Relaxed crystal structures

La3Cu3Sb4 (I-43d), relaxed in r2SCAN:
{"group": "I-43d", "cell": {"a": 9.888}, "sites": [["La", "12a", 0.375, 0, 0.25], ["Cu", "12b", 0.875, 0, 0.25], ["Sb", "16c", 0.0779, 0.0779, 0.0779]]}

La6Cu5Sb8 (I-4), relaxed in r2SCAN:
{"group": "I-4", "cell": {"a": 9.82, "c": 9.958}, "sites": [["La", "2b", 0, 0, 0.5], ["La", "2c", 0, 0.5, 0.25], ["La", "8g", 0.3829, 0.7375, 0.3801], ["Cu", "2d", 0, 0.5, 0.75], ["Cu", "8g", 0.8771, 0.7509, 0.3757], ["Sb", "8g", 0.0825, 0.8219, 0.2073], ["Sb", "8g", 0.9256, 0.3261, 0.553]]}

La6Cu5Sb8 (I-4), relaxed in PBEsol:
{"group": "I-4", "cell": {"a": 9.679, "c": 9.787}, "sites": [["La", "2b", 0, 0, 0.5], ["La", "2c", 0, 0.5, 0.25], ["La", "8g", 0.3821, 0.738, 0.3803], ["Cu", "2d", 0, 0.5, 0.75], ["Cu", "8g", 0.8765, 0.7506, 0.3757], ["Sb", "8g", 0.0845, 0.8252, 0.2099], ["Sb", "8g", 0.923, 0.3285, 0.5499]]}

La3Cu2Sb4 (I-42d), relaxed in r2SCAN:
{"group": "I-42d", "cell": {"a": 9.775, "c": 9.988}, "sites": [["La", "4b", 0, 0, 0.5], ["La", "8d", 0.8862, 0.25, 0.125], ["Cu", "8d", 0.3781, 0.25, 0.125], ["Sb", "16e", 0.0801, 0.8224, 0.7965]]}

La6Cu7Sb8 (R3), relaxed in r2SCAN:
{"group": "R3", "cell": {"a": 14.15, "c": 8.6}, "sites": [["La", "9b", 0.8205, 0.0428, 0.417], ["La", "9b", 0.1568, 0.4487, 0.5862], ["Cu", "9b", 0.1657, 0.2031, 0.0782], ["Cu", "9b", 0.1603, 0.9631, 0.5758], ["Cu", "3a", 0, 0, 0.4194], ["Sb", "3a", 0, 0, 0.1339], ["Sb", "3a", 0, 0, 0.6974], ["Sb", "9b", 0.3872, 0.1166, 0.6151], ["Sb", "9b", 0.388, 0.2698, 0.1112]]}

La12Cu11Sb16 (P-4), relaxed in r2SCAN:
{"group": "P-4", "cell": {"a": 9.856, "c": 9.931}, "sites": [["La", "1b", 0, 0, 0.5], ["La", "1c", 0.5, 0.5, 0], ["La", "2g", 0, 0.5, 0.2559], ["La", "4h", 0.8828, 0.2385, 0.8809], ["La", "4h", 0.3757, 0.7494, 0.3743], ["Cu", "1d", 0.5, 0.5, 0.5], ["Cu", "2g", 0, 0.5, 0.7551], ["Cu", "4h", 0.8746, 0.7503, 0.3761], ["Cu", "4h", 0.3772, 0.2503, 0.8743], ["Sb", "4h", 0.0792, 0.8224, 0.2064], ["Sb", "4h", 0.5792, 0.327, 0.7018], ["Sb", "4h", 0.924, 0.3267, 0.5528], ["Sb", "4h", 0.4242, 0.8267, 0.0481]]}

La24Cu21Sb32 (R3), relaxed in r2SCAN:
{"group": "R3", "cell": {"a": 13.96, "c": 34.235}, "sites": [["La", "9b", 0.8325, 0.0377, 0.1042], ["La", "9b", 0.827, 0.048, 0.3582], ["La", "9b", 0.8327, 0.0417, 0.6083], ["La", "9b", 0.8325, 0.0409, 0.8587], ["La", "9b", 0.164, 0.4582, 0.1499], ["La", "9b", 0.1692, 0.4598, 0.3999], ["La", "9b", 0.1727, 0.4657, 0.6542], ["La", "9b", 0.1679, 0.4579, 0.8994], ["Cu", "9b", 0.166, 0.2078, 0.2747], ["Cu", "9b", 0.1678, 0.208, 0.525], ["Cu", "9b", 0.1659, 0.2083, 0.7754], ["Cu", "9b", 0.168, 0.961, 0.1493], ["Cu", "9b", 0.1623, 0.9539, 0.3996], ["Cu", "9b", 0.1686, 0.9588, 0.6499], ["Cu", "9b", 0.167, 0.9598, 0.9007], ["Sb", "3a", 0, 0, 0.0447], ["Sb", "3a", 0, 0, 0.1656], ["Sb", "3a", 0, 0, 0.2923], ["Sb", "3a", 0, 0, 0.415], ["Sb", "3a", 0, 0, 0.5421], ["Sb", "3a", 0, 0, 0.6668], ["Sb", "3a", 0, 0, 0.7935], ["Sb", "3a", 0, 0, 0.9183], ["Sb", "9b", 0.3838, 0.1161, 0.1579], ["Sb", "9b", 0.3807, 0.1092, 0.4087], ["Sb", "9b", 0.3848, 0.1172, 0.6584], ["Sb", "9b", 0.3821, 0.1155, 0.9091], ["Sb", "9b", 0.388, 0.2686, 0.0331], ["Sb", "9b", 0.385, 0.2677, 0.282], ["Sb", "9b", 0.3853, 0.2674, 0.5324], ["Sb", "9b", 0.3839, 0.2708, 0.783]]}

La6Cu5Sb8 (P2221), relaxed in r2SCAN:
{"group": "P222_1", "cell": {"a": 9.96, "b": 9.815, "c": 9.843}, "sites": [["La", "2a", 0.6194, 0, 0], ["La", "2b", 0.87, 0.5, 0], ["La", "2c", 0, 0.8865, 0.25], ["La", "2d", 0.5, 0.6239, 0.25], ["La", "4e", 0.243, 0.2389, 0.1165], ["Cu", "2b", 0.3695, 0.5, 0], ["Cu", "2c", 0, 0.3781, 0.25], ["Cu", "2d", 0.5, 0.1257, 0.25], ["Cu", "4e", 0.7474, 0.7494, 0.1224], ["Sb", "4e", 0.3269, 0.0781, 0.8212], ["Sb", "4e", 0.9195, 0.1767, 0.0769], ["Sb", "4e", 0.8263, 0.5772, 0.326], ["Sb", "4e", 0.4283, 0.6735, 0.578]]}

LaCuSb2 (P4/nmm), relaxed in PBEsol:
{"group": "P4/nmm", "origin": 2, "cell": {"a": 4.344, "c": 10.17}, "sites": [["La", "2c", 0.25, 0.25, 0.2534], ["Cu", "2b", 0.75, 0.25, 0.5], ["Sb", "2a", 0.75, 0.25, 0], ["Sb", "2c", 0.25, 0.25, 0.6476]]}

LaCuSb2 (I4/mmm), relaxed in r2SCAN:
{"group": "I4/mmm", "cell": {"a": 4.359, "c": 21.178}, "sites": [["La", "4e", 0, 0, 0.1246], ["Cu", "4d", 0, 0.5, 0.25], ["Sb", "4c", 0, 0.5, 0], ["Sb", "4e", 0, 0, 0.3221]]}

LaCuSb2 (P4/nmm), relaxed in r2SCAN:
{"group": "P4/nmm", "origin": 2, "cell": {"a": 4.553, "c": 10.194}, "sites": [["La", "2c", 0.25, 0.25, 0.2975], ["Cu", "2c", 0.25, 0.25, 0.8629], ["Sb", "2a", 0.75, 0.25, 0], ["Sb", "2c", 0.25, 0.25, 0.6176]]}
